Relaxed structures: Fm-3m Al(111) on Fd-3m LuIr2(110)

17 cells of Al(111) on 3 of LuIr2(110), with [2-31] along [001]; the film is strained by +2.1% and −1.5% in the plane and +0.0% along its normal. The learned potential PET-MAD placed the film on the substrate, for up to three pairs of terminations. DFT then relaxed up to 6 Å on each side of the interface, with the rest of the substrate held and the rest of the film rigid, and the same atoms of each slab alone.

The interface (Al102Ir60Lu30), relaxed in r2SCAN+rVV10:
192
Lattice="0 7.4306 0 -15.7627 0 0 0 0 38.4" pbc="T T F"
Lu -15.757 1.981 6.716
Lu -10.503 1.981 6.716
Lu -5.249 1.981 6.716
Lu -13.133 7.305 6.715
Lu -7.879 7.305 6.715
Lu -2.624 7.305 6.715
Ir -14.445 4.644 6.813
Ir -11.815 4.637 6.813
Ir -9.19 4.644 6.813
Ir -6.56 4.637 6.813
Ir -3.936 4.644 6.813
Ir -1.306 4.637 6.813
Ir -13.133 2.686 7.739
Ir -7.879 2.686 7.739
Ir -2.625 2.686 7.739
Ir -10.509 6.6 7.738
Ir -5.254 6.6 7.738
Ir 0 6.6 7.738
Ir -14.444 0.925 9.22
Ir -11.817 0.931 9.221
Ir -9.19 0.925 9.22
Ir -6.563 0.931 9.221
Ir -3.936 0.925 9.22
Ir -1.309 0.931 9.221
Lu -15.761 3.735 9.257
Lu -10.507 3.735 9.257
Lu -5.253 3.735 9.257
Lu -13.133 5.549 9.256
Lu -7.879 5.549 9.256
Lu -2.625 5.549 9.256
Ir -13.134 2.786 10.46
Ir -7.88 2.786 10.46
Ir -2.626 2.786 10.46
Ir -15.76 6.501 10.461
Ir -10.506 6.501 10.461
Ir -5.252 6.501 10.461
Lu -13.136 0 11.794
Lu -7.881 0 11.794
Lu -2.627 0 11.794
Lu -10.508 1.858 11.794
Lu -5.254 1.858 11.794
Lu 0 1.858 11.794
Ir -14.449 4.644 11.794
Ir -11.822 4.644 11.794
Ir -9.195 4.644 11.794
Ir -6.568 4.644 11.794
Ir -3.941 4.644 11.794
Ir -1.314 4.644 11.794
Ir -13.128 2.806 13.121
Ir -7.904 2.788 13.081
Ir -2.585 2.767 13.059
Ir -15.739 6.479 13.126
Ir -10.538 6.518 13.077
Ir -5.266 6.491 13.071
Ir -6.566 0.94 14.317
Ir -3.937 0.93 14.316
Ir -14.434 0.931 14.414
Ir -9.218 0.934 14.396
Ir -1.283 0.913 14.421
Lu -15.751 3.728 14.431
Lu -10.52 3.694 14.408
Lu -5.265 3.742 14.36
Lu -7.911 5.547 14.403
Lu -2.615 5.564 14.357
Ir -11.819 0.966 14.457
Lu -13.138 5.519 14.456
Ir -2.648 2.795 15.633
Ir -5.25 6.536 15.646
Ir -7.87 2.762 15.69
Ir -10.539 6.444 15.654
Ir -13.174 2.809 15.778
Ir -15.693 6.495 15.771
Lu -7.862 0.072 16.885
Lu -2.604 0.089 16.866
Lu -5.235 1.833 16.872
Ir -9.211 4.613 16.926
Ir -1.349 4.633 16.867
Ir -6.579 4.681 16.895
Ir -3.967 4.667 16.859
Lu -15.7 1.932 17.046
Lu -13.111 7.322 16.98
Lu -10.501 1.994 17.123
Ir -11.818 4.662 17.051
Ir -14.493 4.629 17.31
Ir -10.301 6.67 18.315
Ir -7.638 2.706 18.447
Ir -2.729 2.763 18.427
Ir -13.015 2.428 18.515
Ir -5.268 6.564 18.474
Ir -0.43 6.605 18.596
Al -2.795 5.578 18.932
Al -5.302 3.821 18.975
Al -7.806 5.474 18.974
Al -0.526 4.125 19.175
Al -12.987 5.159 19.261
Al -14.419 0.425 19.701
Al -9.135 0.909 19.72
Al -3.914 0.94 19.689
Al -11.841 0.491 19.797
Al -6.541 0.896 19.776
Al -1.232 1.272 19.79
Al -11.392 3.101 20.272
Al -10.337 5.569 20.424
Al -14.398 2.926 20.451
Al -8.673 3.466 20.465
Al -2.976 3.581 20.658
Al -4.833 5.793 20.704
Al -0.557 6.241 21.146
Al -13.571 6.845 22.146
Al -8.044 0.274 22.234
Al -5.228 0.743 22.328
Al -2.481 1.198 22.334
Al -15.483 1.365 22.354
Al -12.704 2.02 22.522
Al -9.926 2.387 22.518
Al -11.79 4.658 22.504
Al -3.036 5.968 22.526
Al -10.851 7.283 22.482
Al -7.133 2.865 22.59
Al -4.511 3.441 22.607
Al -1.315 3.814 22.579
Al -14.497 4.356 22.567
Al -8.966 5.094 22.617
Al -6.332 5.56 22.678
Al -3.691 0.132 24.805
Al -0.91 0.569 24.805
Al -13.891 1.006 24.805
Al -11.109 1.443 24.805
Al -8.327 1.88 24.805
Al -5.546 2.317 24.805
Al -2.764 2.754 24.805
Al -15.745 3.191 24.805
Al -12.963 3.628 24.805
Al -10.182 4.066 24.805
Al -7.4 4.503 24.805
Al -4.619 4.94 24.805
Al -1.837 5.377 24.805
Al -14.818 5.814 24.805
Al -12.036 6.251 24.805
Al -9.255 6.688 24.805
Al -6.473 7.125 24.805
Al -12.345 0.423 27.102
Al -9.564 0.86 27.102
Al -6.782 1.297 27.102
Al -4 1.734 27.102
Al -1.219 2.171 27.102
Al -14.2 2.609 27.102
Al -11.418 3.046 27.102
Al -8.636 3.483 27.102
Al -5.855 3.92 27.102
Al -3.073 4.357 27.102
Al -0.291 4.794 27.102
Al -13.273 5.231 27.102
Al -10.491 5.668 27.102
Al -7.709 6.105 27.102
Al -4.928 6.542 27.102
Al -2.146 6.979 27.102
Al -15.127 7.417 27.102
Al -8.038 0.267 29.393
Al -5.256 0.704 29.393
Al -2.474 1.141 29.393
Al -15.455 1.579 29.393
Al -12.674 2.016 29.393
Al -9.892 2.453 29.393
Al -7.11 2.89 29.393
Al -4.329 3.327 29.393
Al -1.547 3.764 29.393
Al -14.528 4.201 29.393
Al -11.746 4.638 29.393
Al -8.965 5.075 29.393
Al -6.183 5.513 29.393
Al -3.402 5.95 29.393
Al -0.62 6.387 29.393
Al -13.601 6.824 29.393
Al -10.819 7.261 29.393
Al -3.727 0.112 31.709
Al -0.945 0.549 31.709
Al -13.926 0.986 31.709
Al -11.144 1.423 31.709
Al -8.363 1.861 31.709
Al -5.581 2.298 31.709
Al -2.799 2.735 31.709
Al -0.018 3.172 31.709
Al -12.999 3.609 31.709
Al -10.217 4.046 31.709
Al -7.435 4.483 31.709
Al -4.654 4.92 31.709
Al -1.872 5.357 31.709
Al -14.853 5.794 31.709
Al -12.072 6.231 31.709
Al -9.29 6.668 31.709
Al -6.508 7.106 31.709

The strained slab of Fm-3m Al(111) alone (Al102), relaxed in r2SCAN+rVV10:
102
Lattice="0 7.4306 0 -15.7627 0 0 0 0 25.6" pbc="T T F"
Al -12.358 0.416 7.072
Al -9.576 0.853 7.072
Al -6.794 1.29 7.072
Al -4.013 1.728 7.072
Al -1.231 2.165 7.072
Al -14.212 2.602 7.072
Al -11.431 3.039 7.072
Al -8.649 3.476 7.072
Al -5.867 3.913 7.072
Al -3.086 4.35 7.072
Al -0.304 4.787 7.072
Al -13.285 5.224 7.072
Al -10.503 5.661 7.072
Al -7.722 6.098 7.072
Al -4.94 6.536 7.072
Al -2.158 6.973 7.072
Al -15.139 7.41 7.072
Al -8.036 0.274 9.36
Al -5.255 0.711 9.36
Al -2.473 1.148 9.36
Al -15.454 1.585 9.36
Al -12.672 2.022 9.36
Al -9.891 2.459 9.36
Al -7.109 2.896 9.36
Al -4.327 3.333 9.36
Al -1.546 3.77 9.36
Al -14.527 4.207 9.36
Al -11.745 4.644 9.36
Al -8.963 5.082 9.36
Al -6.182 5.519 9.36
Al -3.4 5.956 9.36
Al -0.618 6.393 9.36
Al -13.6 6.83 9.36
Al -10.818 7.267 9.36
Al -3.726 0.123 11.652
Al -0.944 0.56 11.652
Al -13.925 0.997 11.652
Al -11.143 1.434 11.652
Al -8.362 1.871 11.652
Al -5.58 2.308 11.652
Al -2.798 2.745 11.652
Al -0.017 3.182 11.652
Al -12.998 3.619 11.652
Al -10.216 4.056 11.652
Al -7.434 4.494 11.652
Al -4.653 4.931 11.652
Al -1.871 5.368 11.652
Al -14.852 5.805 11.652
Al -12.071 6.242 11.652
Al -9.289 6.679 11.652
Al -6.507 7.116 11.652
Al -12.38 0.414 13.949
Al -9.598 0.851 13.949
Al -6.816 1.288 13.949
Al -4.035 1.725 13.949
Al -1.253 2.162 13.949
Al -14.234 2.599 13.949
Al -11.453 3.037 13.949
Al -8.671 3.474 13.949
Al -5.889 3.911 13.949
Al -3.107 4.348 13.949
Al -0.326 4.785 13.949
Al -13.307 5.222 13.949
Al -10.525 5.659 13.949
Al -7.744 6.096 13.949
Al -4.962 6.533 13.949
Al -2.18 6.97 13.949
Al -15.161 7.407 13.949
Al -8.072 0.258 16.241
Al -5.29 0.695 16.241
Al -2.509 1.132 16.241
Al -15.49 1.569 16.241
Al -12.708 2.007 16.241
Al -9.926 2.444 16.241
Al -7.145 2.881 16.241
Al -4.363 3.318 16.241
Al -1.581 3.755 16.241
Al -14.562 4.192 16.241
Al -11.781 4.629 16.241
Al -8.999 5.066 16.241
Al -6.218 5.503 16.241
Al -3.436 5.941 16.241
Al -0.654 6.378 16.241
Al -13.635 6.815 16.241
Al -10.854 7.252 16.241
Al -3.761 0.103 18.556
Al -0.979 0.54 18.556
Al -13.96 0.977 18.556
Al -11.179 1.414 18.556
Al -8.397 1.851 18.556
Al -5.615 2.288 18.556
Al -2.834 2.726 18.556
Al -0.052 3.163 18.556
Al -13.033 3.6 18.556
Al -10.251 4.037 18.556
Al -7.47 4.474 18.556
Al -4.688 4.911 18.556
Al -1.906 5.348 18.556
Al -14.887 5.785 18.556
Al -12.106 6.222 18.556
Al -9.324 6.659 18.556
Al -6.543 7.096 18.556

The interface (Al102Ir60Lu30), relaxed in r2SCAN+rVV10:
192
Lattice="0 7.4306 0 -15.7627 0 0 0 0 40.32" pbc="T T F"
Ir -13.124 2.985 7.326
Ir -7.87 2.985 7.326
Ir -2.616 2.985 7.326
Lu -15.758 3.539 8.316
Lu -10.504 3.539 8.316
Lu -5.249 3.539 8.316
Lu -13.133 5.595 8.422
Lu -7.878 5.595 8.422
Lu -2.624 5.595 8.422
Ir -14.437 0.919 8.596
Ir -11.821 0.921 8.594
Ir -9.182 0.919 8.596
Ir -6.567 0.921 8.594
Ir -3.928 0.919 8.596
Ir -1.313 0.921 8.594
Ir -15.76 6.402 9.546
Ir -10.506 6.402 9.546
Ir -5.251 6.402 9.546
Ir -13.133 2.737 9.851
Ir -7.878 2.737 9.851
Ir -2.624 2.737 9.851
Lu -10.509 1.849 11.075
Lu -5.255 1.849 11.075
Lu -0.001 1.849 11.075
Ir -14.455 4.647 11.059
Ir -11.815 4.65 11.052
Ir -9.201 4.647 11.059
Ir -6.56 4.65 11.052
Ir -3.947 4.647 11.059
Ir -1.306 4.65 11.052
Lu -13.137 7.39 11.071
Lu -7.883 7.39 11.071
Lu -2.629 7.39 11.071
Ir -10.508 6.504 12.323
Ir -5.254 6.504 12.323
Ir 0.001 6.504 12.323
Ir -13.134 2.814 12.405
Ir -7.88 2.814 12.405
Ir -2.625 2.814 12.405
Ir -14.449 0.929 13.674
Ir -11.822 0.929 13.674
Ir -9.195 0.929 13.674
Ir -6.568 0.929 13.674
Ir -3.941 0.929 13.674
Ir -1.314 0.929 13.674
Lu -10.508 3.715 13.674
Lu -5.254 3.715 13.674
Lu 0 3.715 13.674
Lu -13.136 5.573 13.674
Lu -7.881 5.573 13.674
Lu -2.627 5.573 13.674
Ir -0.032 6.465 14.947
Ir -2.63 2.728 15.031
Ir -7.824 2.803 14.989
Ir -10.508 6.504 14.964
Ir -5.267 6.457 14.959
Ir -13.105 2.751 15.053
Lu -7.885 0.032 16.21
Lu -13.136 0.038 16.28
Lu -2.628 0.033 16.272
Lu -15.761 1.822 16.264
Lu -10.516 1.823 16.287
Lu -5.259 1.828 16.3
Ir -3.923 4.628 16.271
Ir -1.305 4.584 16.286
Ir -14.424 4.67 16.263
Ir -11.784 4.669 16.323
Ir -9.179 4.668 16.26
Ir -6.543 4.627 16.356
Ir -8.04 2.68 17.534
Ir -2.664 2.706 17.606
Ir -13.098 2.837 17.641
Ir -0.01 6.534 17.567
Ir -10.481 6.551 17.64
Ir -5.163 6.551 17.629
Lu -15.678 3.758 18.73
Lu -7.868 5.678 18.715
Ir -6.632 0.954 18.808
Lu -13.08 5.601 18.777
Lu -2.569 5.695 18.765
Ir -11.861 0.933 18.92
Ir -14.494 0.997 18.872
Lu -10.49 3.591 18.867
Lu -5.131 3.699 18.863
Ir -1.373 0.977 19.031
Ir -9.189 0.989 19.54
Ir -3.996 1.178 19.551
Ir -7.694 3.232 20.068
Al -15.703 6.645 20.141
Ir -2.276 3.279 20.236
Al -10.58 6.516 20.246
Al -5.254 6.606 20.165
Ir -13.29 2.901 20.47
Al -15.739 2 21.045
Al -13.325 0.238 21.059
Al -6.112 1.65 21.096
Al -11.189 1.683 21.214
Al -2.385 0.153 21.273
Al -7.861 7.071 21.417
Al -9.025 4.67 21.532
Al -11.639 4.42 21.59
Al -6.335 4.598 21.564
Al -1.02 4.804 21.639
Al -14.185 4.958 21.57
Al -3.67 4.978 21.553
Al -8.773 2.012 21.818
Al -3.84 2.357 21.793
Al -13.481 2.43 23.002
Al -11.637 0.219 23.604
Al -5.997 1.026 23.727
Al -14.371 7.193 23.708
Al -0.406 1.854 23.768
Al -10.678 2.802 23.775
Al -5.084 3.666 23.838
Al -6.987 5.86 23.846
Al -1.366 6.642 23.753
Al -8.8 0.563 23.945
Al -3.119 1.296 23.947
Al -7.871 3.287 23.935
Al -2.34 4.007 23.88
Al -15.318 4.483 23.912
Al -12.584 5.002 23.944
Al -9.86 5.464 23.861
Al -4.185 6.262 23.851
Al -7.247 0.011 26.137
Al -4.465 0.448 26.137
Al -1.684 0.885 26.137
Al -14.665 1.322 26.137
Al -11.883 1.76 26.137
Al -9.101 2.197 26.137
Al -6.32 2.634 26.137
Al -3.538 3.071 26.137
Al -0.756 3.508 26.137
Al -13.738 3.945 26.137
Al -10.956 4.382 26.137
Al -8.174 4.819 26.137
Al -5.393 5.256 26.137
Al -2.611 5.693 26.137
Al -15.592 6.13 26.137
Al -12.81 6.568 26.137
Al -10.029 7.005 26.137
Al -0.138 0.302 28.433
Al -13.119 0.74 28.433
Al -10.338 1.177 28.433
Al -7.556 1.614 28.433
Al -4.774 2.051 28.433
Al -1.993 2.488 28.433
Al -14.974 2.925 28.433
Al -12.192 3.362 28.433
Al -9.41 3.799 28.433
Al -6.629 4.236 28.433
Al -3.847 4.673 28.433
Al -1.066 5.111 28.433
Al -14.046 5.548 28.433
Al -11.265 5.985 28.433
Al -8.483 6.422 28.433
Al -5.702 6.859 28.433
Al -2.92 7.296 28.433
Al -11.593 0.147 30.725
Al -8.812 0.584 30.725
Al -6.03 1.021 30.725
Al -3.248 1.458 30.725
Al -0.467 1.895 30.725
Al -13.448 2.332 30.725
Al -10.666 2.769 30.725
Al -7.884 3.206 30.725
Al -5.103 3.643 30.725
Al -2.321 4.081 30.725
Al -15.302 4.518 30.725
Al -12.521 4.955 30.725
Al -9.739 5.392 30.725
Al -6.957 5.829 30.725
Al -4.176 6.266 30.725
Al -1.394 6.703 30.725
Al -14.375 7.14 30.725
Al -4.5 0.429 33.04
Al -1.719 0.866 33.04
Al -14.7 1.303 33.04
Al -11.918 1.74 33.04
Al -9.136 2.177 33.04
Al -6.355 2.614 33.04
Al -3.573 3.051 33.04
Al -0.792 3.488 33.04
Al -13.773 3.925 33.04
Al -10.991 4.362 33.04
Al -8.209 4.8 33.04
Al -5.428 5.237 33.04
Al -2.646 5.674 33.04
Al -15.627 6.111 33.04
Al -12.845 6.548 33.04
Al -10.064 6.985 33.04
Al -7.282 7.422 33.04

The interface (Al102Ir60Lu30), relaxed in r2SCAN+rVV10:
192
Lattice="0 7.4306 0 -15.7627 0 0 0 0 40.32" pbc="T T F"
Ir -15.752 6.275 7.449
Ir -10.497 6.275 7.449
Ir -5.243 6.275 7.449
Ir -13.127 3.02 7.452
Ir -7.873 3.02 7.452
Ir -2.619 3.02 7.452
Lu -15.761 3.639 8.42
Lu -10.506 3.639 8.42
Lu -5.252 3.639 8.42
Lu -13.133 5.645 8.421
Lu -7.879 5.645 8.421
Lu -2.624 5.645 8.421
Ir -14.443 0.93 8.621
Ir -11.819 0.926 8.62
Ir -9.189 0.93 8.621
Ir -6.565 0.926 8.62
Ir -3.934 0.93 8.621
Ir -1.311 0.926 8.62
Ir -13.133 2.744 9.972
Ir -7.879 2.744 9.972
Ir -2.625 2.744 9.972
Ir -15.76 6.538 9.967
Ir -10.505 6.538 9.967
Ir -5.251 6.538 9.967
Lu -10.511 1.865 11.201
Lu -5.256 1.865 11.201
Lu -0.002 1.865 11.201
Ir -14.447 4.643 11.232
Ir -11.819 4.644 11.229
Ir -9.193 4.643 11.232
Ir -6.565 4.644 11.229
Ir -3.939 4.643 11.232
Ir -1.311 4.644 11.229
Lu -13.137 7.417 11.201
Lu -7.883 7.417 11.201
Lu -2.629 7.417 11.201
Ir -13.136 2.787 12.56
Ir -7.881 2.787 12.56
Ir -2.627 2.787 12.56
Ir -10.508 6.502 12.56
Ir -5.254 6.502 12.56
Ir 0 6.502 12.56
Ir -14.449 0.929 13.874
Ir -11.822 0.929 13.874
Ir -9.195 0.929 13.874
Ir -6.568 0.929 13.874
Ir -3.941 0.929 13.874
Ir -1.314 0.929 13.874
Lu -10.508 3.715 13.874
Lu -5.254 3.715 13.874
Lu 0 3.715 13.874
Lu -13.136 5.573 13.874
Lu -7.881 5.573 13.874
Lu -2.627 5.573 13.874
Ir -13.152 2.749 15.229
Ir -7.897 2.764 15.212
Ir -2.635 2.767 15.217
Ir -15.742 6.522 15.211
Ir -10.487 6.536 15.227
Ir -5.253 6.521 15.216
Ir -11.824 4.648 16.433
Lu -7.877 0.037 16.472
Lu -2.627 0.03 16.462
Lu -13.137 0.051 16.456
Lu -10.509 1.802 16.458
Lu -5.256 1.829 16.468
Lu -0.008 1.822 16.468
Ir -14.45 4.629 16.499
Ir -6.573 4.633 16.464
Ir -3.943 4.646 16.509
Ir -9.194 4.653 16.5
Ir -1.312 4.652 16.463
Ir -7.891 2.771 17.829
Ir -2.602 2.791 17.833
Ir -15.757 6.51 17.825
Ir -5.282 6.504 17.83
Ir -13.089 2.797 17.859
Ir -10.55 6.487 17.859
Lu -10.519 3.635 18.902
Lu -13.123 5.635 18.899
Lu -15.742 3.667 18.962
Lu -5.285 3.716 18.962
Lu -7.906 5.622 18.962
Lu -2.594 5.59 18.959
Ir -3.94 0.934 19.09
Ir -14.451 0.963 19.136
Ir -9.185 0.875 19.18
Ir -1.316 0.911 19.341
Ir -11.822 0.921 19.414
Ir -6.555 0.953 19.353
Al -2.643 2.745 20.406
Al -7.894 2.79 20.384
Al -15.746 6.51 20.39
Al -5.226 6.549 20.402
Al -13.112 2.783 20.488
Al -10.539 6.477 20.487
Al -13.214 0.071 21.319
Al -7.922 0.108 21.323
Al -2.727 0.096 21.275
Al -15.681 1.72 21.306
Al -10.429 1.756 21.334
Al -5.164 1.797 21.277
Al -9.543 4.409 21.6
Al -1.155 4.529 21.643
Al -3.931 4.664 21.62
Al -14.119 4.849 21.596
Al -6.717 4.763 21.63
Al -4.448 6.899 23.445
Al -3.435 2.104 23.453
Al -13.651 2.979 23.52
Al -14.627 0.397 23.611
Al -11.819 0.803 23.643
Al -9.025 1.208 23.636
Al -9.999 6.081 23.603
Al -6.265 1.61 23.706
Al -0.692 2.588 23.728
Al -10.906 3.406 23.689
Al -12.723 5.636 23.708
Al -7.199 6.458 23.737
Al -1.593 7.372 23.69
Al -8.089 3.802 23.753
Al -5.313 4.225 23.821
Al -2.545 4.757 23.85
Al -15.508 5.194 23.807
Al -10.259 0.204 25.992
Al -7.477 0.641 25.992
Al -4.695 1.078 25.992
Al -1.914 1.515 25.992
Al -14.895 1.952 25.992
Al -12.113 2.389 25.992
Al -9.332 2.826 25.992
Al -6.55 3.263 25.992
Al -3.768 3.7 25.992
Al -0.986 4.138 25.992
Al -13.968 4.575 25.992
Al -11.186 5.012 25.992
Al -8.404 5.449 25.992
Al -5.623 5.886 25.992
Al -2.841 6.323 25.992
Al -0.059 6.76 25.992
Al -13.04 7.197 25.992
Al -5.932 0.058 28.288
Al -3.15 0.495 28.288
Al -0.368 0.932 28.288
Al -13.35 1.369 28.288
Al -10.568 1.806 28.288
Al -7.786 2.244 28.288
Al -5.005 2.681 28.288
Al -2.223 3.118 28.288
Al -15.204 3.555 28.288
Al -12.422 3.992 28.288
Al -9.641 4.429 28.288
Al -6.859 4.866 28.288
Al -4.077 5.303 28.288
Al -1.296 5.74 28.288
Al -14.277 6.177 28.288
Al -11.495 6.614 28.288
Al -8.713 7.052 28.288
Al -14.605 0.339 30.58
Al -11.823 0.776 30.58
Al -9.042 1.214 30.58
Al -6.26 1.651 30.58
Al -3.478 2.088 30.58
Al -0.697 2.525 30.58
Al -13.678 2.962 30.58
Al -10.896 3.399 30.58
Al -8.114 3.836 30.58
Al -5.333 4.273 30.58
Al -2.551 4.71 30.58
Al -15.532 5.147 30.58
Al -12.751 5.585 30.58
Al -9.969 6.022 30.58
Al -7.187 6.459 30.58
Al -4.406 6.896 30.58
Al -1.624 7.333 30.58
Al -10.294 0.184 32.895
Al -7.512 0.621 32.895
Al -4.731 1.058 32.895
Al -1.949 1.495 32.895
Al -14.93 1.933 32.895
Al -12.148 2.37 32.895
Al -9.367 2.807 32.895
Al -6.585 3.244 32.895
Al -3.803 3.681 32.895
Al -1.022 4.118 32.895
Al -14.003 4.555 32.895
Al -11.221 4.992 32.895
Al -8.439 5.429 32.895
Al -5.658 5.866 32.895
Al -2.876 6.303 32.895
Al -0.095 6.741 32.895
Al -13.075 7.178 32.895
